Relaxed surfaces of Sr6BiFeB6O18 (R-3)

Miller indices refer to the conventional cell with roughly a = 12.2 Å, c = 9.2 Å. A slab's termination, or an adsorbate's site, needn't be the most stable one. Unless it was free, the lattice is the bulk crystal's, which may come from another functional.

A (3-2-12) slab (24 B, 4 Bi, 4 Fe, 72 O and 24 Sr atoms, net moment 20 μB), relaxed in r2SCAN+U:
128
Lattice="9.3872 0 0 -3.3278 14.1138 0 0 0 28.0534" pbc="T T F"
O 7.376 7.354 8.163
O -0.009 8.789 8.401
O 5.212 10.647 8.523
O 3.19 4.277 8.647
O 5.489 4.837 8.823
Sr 5.091 2.469 8.945
B -0.994 7.866 8.857
O 8.775 0.862 8.978
O 0.086 3.153 9.043
B 4.213 5.189 9.069
B 6.293 11.021 9.219
O 2.229 11.119 9.214
O 4.233 0.235 9.268
B 8.496 2.132 9.303
Sr 5.449 8.321 9.333
Bi -0.016 10.75 9.311
Sr 4.108 12.925 9.271
Sr 7.747 5.126 9.584
Sr 1.673 7.4 9.602
Fe 1.725 3.754 9.665
O 6.463 12.318 9.652
Sr 1.633 0.168 9.789
O 3.866 6.302 9.778
O -2.203 10.091 9.804
O 7.325 2.55 9.893
O -0.711 7.327 10.112
O 3.182 9.087 10.133
B 3.02 10.433 10.092
B 1.072 13.595 10.394
O 2.43 2.403 10.814
O 1.07 5.127 10.782
O 0.038 12.81 10.868
O 3.69 11.163 11.106
O 2.248 13.706 11.146
O 4.683 3.108 11.324
O 0.535 9.897 11.279
B 3.535 2.452 11.696
B 1.696 5.654 11.915
O 7.046 5.589 12.032
Sr 6.234 11.27 11.966
O 5.816 8.698 12.063
O 4.708 13.506 12.111
O 0.94 0.027 12.236
Bi 4.776 5.384 12.237
O 1.543 6.973 12.218
Sr 6.523 1.701 12.374
Sr -0.942 7.997 12.358
B 0.348 10.717 12.4
Fe 3.051 12.442 12.492
Sr 2.985 9.086 12.625
O 2.433 4.806 12.719
B 9.075 0.01 12.75
O 3.424 1.812 12.882
Sr 0.916 2.638 12.929
B 7.795 4.976 13.04
O -0.88 10.795 12.991
O 1.451 11.281 13.028
O 8.03 3.634 13.067
B 5.7 8.094 13.271
Sr -0.184 13.401 13.28
O 4.583 7.299 13.564
O 4.109 11.158 13.79
O 8.785 0.832 13.868
O -1.043 5.787 14.033
O 2.409 13.662 14.02
O 5.295 4.503 14.185
O 6.644 8.291 14.264
O 6.17 12.15 14.489
Sr 1.55 6.048 14.773
B 5.053 11.354 14.782
B 6.286 0.359 15.013
O 6.051 1.701 14.986
O -0.085 8.168 15.025
Sr 3.777 2.697 15.125
O 2.245 8.654 15.063
O 1.269 3.523 15.171
O 2.26 0.529 15.334
B 5.006 5.325 15.303
Sr -1.619 10.363 15.428
Fe 7.702 7.007 15.561
Sr 7.558 3.635 15.68
B 1.018 8.732 15.653
Sr 2.308 11.452 15.695
O 3.754 5.308 15.818
O -0.177 12.476 15.835
Bi 5.977 14.065 15.817
O 6.045 5.943 15.942
O 4.937 10.751 15.99
O 3.707 13.86 16.021
Sr 4.519 8.179 16.087
B -0.33 13.795 16.138
B 1.159 2.883 16.358
O 0.011 2.227 16.73
O 0.831 9.552 16.775
O -0.882 5.743 16.907
O 7.062 8.286 16.948
O 2.264 2.932 17.24
O 1.328 6.638 17.185
O 3.623 0.208 17.271
B 0.294 5.854 17.66
O -1.817 10.361 17.92
O 2.077 12.122 17.942
B -1.654 9.016 17.961
O 6.755 2.785 18.161
O 3.569 9.358 18.249
Sr 3.061 5.167 18.265
O -2.5 13.147 18.275
Fe 2.968 1.581 18.389
O 4.29 7.131 18.401
Sr 6.334 0.209 18.469
Sr -0.307 12.049 18.451
Bi 1.382 8.699 18.743
Sr 5.303 11.128 18.721
B 5.585 3.203 18.751
O 0.46 5.1 18.785
Sr 6.644 6.524 18.782
O -0.863 8.33 18.839
B 4.459 8.428 18.834
B 0.481 0.146 18.984
O 4.607 2.182 19.01
Sr -0.397 2.866 19.109
O 5.306 4.473 19.075
O 8.592 0.498 19.23
B 2.36 11.583 19.196
O 1.503 1.058 19.407
O 5.541 8.802 19.531
O 1.374 10.66 19.653
O 3.377 12.094 19.89

A (02-21) slab (18 B, 3 Bi, 3 Fe, 54 O and 18 Sr atoms, net moment 15 μB), relaxed in r2SCAN+U with the first 40 atoms held:
96
Lattice="9.3872 0 0 -1.3658 9.2873 0 0 0 29.3896" pbc="T T F"
B 4.344 5.009 12.107
O 1.891 8.625 12.306
O 7.965 3.452 12.408
O 5.329 4.091 12.437
O 4.456 6.313 12.478
Sr 3.186 2.236 12.658
Sr 1.579 5.919 12.781
O 0.904 3.424 12.949
O 5.765 1.49 13.073
B -0.37 3.019 13.2
O -0.701 7.075 13.295
O 5.736 8.834 13.397
B 1.675 8.707 13.646
Bi 0 0 13.794
B 6.347 0.58 13.943
O 2.286 0.453 14.191
O 8.722 2.213 14.294
B 8.391 6.268 14.389
O 2.257 7.797 14.515
O 7.118 5.863 14.64
Sr 6.442 3.368 14.807
Sr 4.836 7.052 14.931
O 3.565 2.975 15.111
O 2.692 5.197 15.152
O 0.056 5.835 15.181
O 6.131 0.662 15.283
B 3.677 4.278 15.481
Sr 0.933 3.357 15.867
O 4.809 4.743 16.142
Fe 1.664 6.671 16.097
O 7.906 8.598 16.052
Sr 3.761 0.697 16.327
B -0.349 9.063 16.713
O 7.95 3.392 16.912
O 3.272 7.506 17.014
O 0.635 8.144 17.043
O 1.129 1.079 17.084
Sr 7.879 6.289 17.264
Sr 7.639 0.686 17.387
O 5.597 7.478 17.555
O 6.254 4.48 7.744
Sr 5.73 1.781 8.201
Sr 6.639 7.103 8.214
O 3.788 0.15 8.323
O 4.618 8.487 8.296
B 3.275 8.438 8.621
O -0.381 6.807 8.704
O 3.74 3.028 8.796
O 1.122 4.88 8.894
B 6.262 4.512 9.079
Bi 3.284 5.196 9.067
B 0.254 5.859 9.43
O 2.833 7.444 9.557
O 6.931 3.544 9.839
O 5.649 5.556 9.778
B 3.521 2.209 9.87
Sr 0.672 8.686 10.047
O 2.298 1.877 10.347
Sr 0.167 3.126 10.41
O 6.86 8.153 10.542
O 7.396 1.092 10.594
O 4.674 1.776 10.589
O 0.079 5.761 10.806
B 8.372 0.16 10.917
Sr 4.316 8.519 11.238
O 3.243 4.62 11.315
Fe 6.332 2.567 11.437
O 0.115 0.604 11.604
Sr 7.13 5.907 11.715
O 1.051 5.58 17.757
B 4.292 7.173 17.87
O 5.396 2.027 18.018
O 2.546 3.746 18.101
B 7.861 3.463 18.259
Bi 4.746 4.159 18.482
B 1.62 4.668 18.627
O 7.276 4.528 18.893
O 3.785 0.603 19.016
B 5.036 1.085 18.985
O 8.395 2.417 19.09
O 3.94 6.552 19.069
Sr 1.605 7.59 19.276
Sr 1.741 1.906 19.524
O 6.09 0.495 19.71
O 1.215 4.58 19.917
O 8.089 7.267 20.11
Fe 7.433 1.558 20.532
Sr 5.651 7.343 20.505
O 4.789 3.284 20.566
B -1.07 8.564 20.561
O 0.16 9.079 20.64
O 8.538 0.061 20.891
Sr 8.431 4.957 20.955
B 5.833 3.844 21.253
O 6.011 5.169 21.5
O 6.946 2.989 21.607

A (10-11) slab (12 B, 2 Bi, 2 Fe, 36 O and 12 Sr atoms, net moment 10 μB), relaxed in r2SCAN+U with the first 22 atoms held:
64
Lattice="7.7252 0 0 -2.0219 7.4559 0 0 0 28.6794" pbc="T T F"
O 3.15 4.848 11.926
O 5.862 0.588 12.191
O -0.18 4.626 12.158
Sr 5.294 3.034 12.371
O 3.213 1.642 13.035
B 3.463 5.341 13.184
O 0.914 2.178 13.443
Bi 0 0 13.521
O 4.789 5.278 13.599
B 2.24 2.115 13.859
O 2.49 5.814 14.008
Sr 0.409 4.422 14.672
O 5.883 2.83 14.884
O -0.159 6.868 14.852
O 2.553 2.608 15.116
Sr 4.161 0.525 15.381
O 6.67 0.661 15.531
B 6.72 2.048 15.618
Sr 4.263 4.547 15.95
B -0.567 6.809 16.18
O -0.121 2.612 16.525
O -1.278 5.749 16.651
Sr 2.359 6.858 7.881
O 4.374 1.758 7.97
O 0.145 5.568 7.981
O 4.445 5.411 8.18
Sr 6.035 3.461 8.416
O 0.72 3.304 8.59
B 0.887 4.634 8.672
Sr -1.47 7.138 9.033
B 3.658 1.882 9.127
O 2.794 0.893 9.572
O 1.833 5.156 9.601
Fe 3.834 5.019 9.899
O 3.885 2.985 9.978
O 3.727 7.132 10.022
O 6.974 1.695 10.384
O 5.824 4.892 10.536
B 6.228 0.668 10.841
Sr 1.455 2.893 10.932
B -1.022 5.415 11.449
O -0.971 6.815 11.578
Sr 1.575 6.894 11.569
Fe 1.818 2.402 16.934
O 1.87 0.376 17.038
O 1.807 4.427 17.126
O 2.944 6.526 17.342
O 3.718 2.382 17.568
B 2.298 5.464 17.874
Sr 7.096 0.34 17.992
B 4.603 2.855 18.532
Sr -0.466 4.136 18.716
O 5.628 2.078 18.91
O 1.063 1.991 18.985
O 4.499 4.189 18.989
Sr 3.291 0.398 19.129
O 1.969 5.506 19.238
B 1.561 2.579 20.112
O -0.724 6.422 20.059
O 2.902 2.34 20.481
B 5.826 6.582 20.486
Bi 3.127 4.505 20.719
O 4.603 6.763 20.694
O 0.968 3.61 20.767

A (11-20) slab (12 B, 2 Bi, 2 Fe, 36 O and 12 Sr atoms, net moment 10 μB), relaxed in r2SCAN+U with the first 22 atoms held:
64
Lattice="7.7252 0 0 3.6815 8.4715 0 0 0 27.9003" pbc="T T F"
O 1.863 0.761 12.122
O 8.854 5.677 12.122
O 5.523 5.742 12.437
B 9.167 6.992 12.431
O 8.193 7.939 12.51
O 1.849 3.1 12.566
O 10.492 7.298 12.719
B 1.455 1.82 12.925
Sr 7.143 3.89 13.244
O 4.959 2.63 13.836
Sr 3.272 5.013 13.868
Sr 6.113 7.695 14.032
O 0.744 1.606 14.064
Sr 6.285 0.346 14.656
B 4.249 2.415 14.975
O 6.618 5.409 15.181
O 3.854 1.136 15.335
O 8.917 4.768 15.39
B 7.943 5.715 15.47
O 3.862 6.965 15.464
O 3.84 3.475 15.778
O 8.256 7.03 15.778
O 10.459 6.913 7.746
Sr 5.845 0.921 8.231
Sr 3.965 4.661 8.6
O 5.975 3.311 8.843
B 9.832 6.649 8.894
O 1.017 0.967 9.009
O 3.439 0.655 9.173
B 2.301 1.435 9.227
O 9.438 5.376 9.268
O 2.504 2.77 9.634
O 9.542 7.663 9.816
B 6.658 3.077 10.006
O 4.838 6.332 10.21
Sr 7.281 6.68 10.388
O 7.462 4 10.636
O 6.422 1.857 10.661
Fe 9.436 4.175 10.817
Bi 3.799 8.426 10.785
O 3.815 4.482 11.289
B 4.725 5.52 11.35
Sr 4.085 1.848 11.516
Sr 1.618 2.388 16.384
B 4.66 7.188 16.55
O 5.57 8.225 16.611
Fe 3.992 0.06 17.083
Bi 5.586 4.282 17.115
O 7.007 2.379 17.239
O 5.967 0.236 17.264
Sr 9.829 6.028 17.513
O 4.546 6.375 17.691
B 6.77 1.159 17.895
O 7.568 5.045 18.084
O 3.199 1.466 18.266
O 7.672 7.331 18.632
B 3.402 2.8 18.673
O 2.264 3.58 18.727
O 4.686 3.269 18.892
B 7.278 6.058 19.006
O 7.454 0.925 19.058
Sr 5.42 8.046 19.301
Sr 7.583 3.315 19.669
O 6.651 5.794 20.154
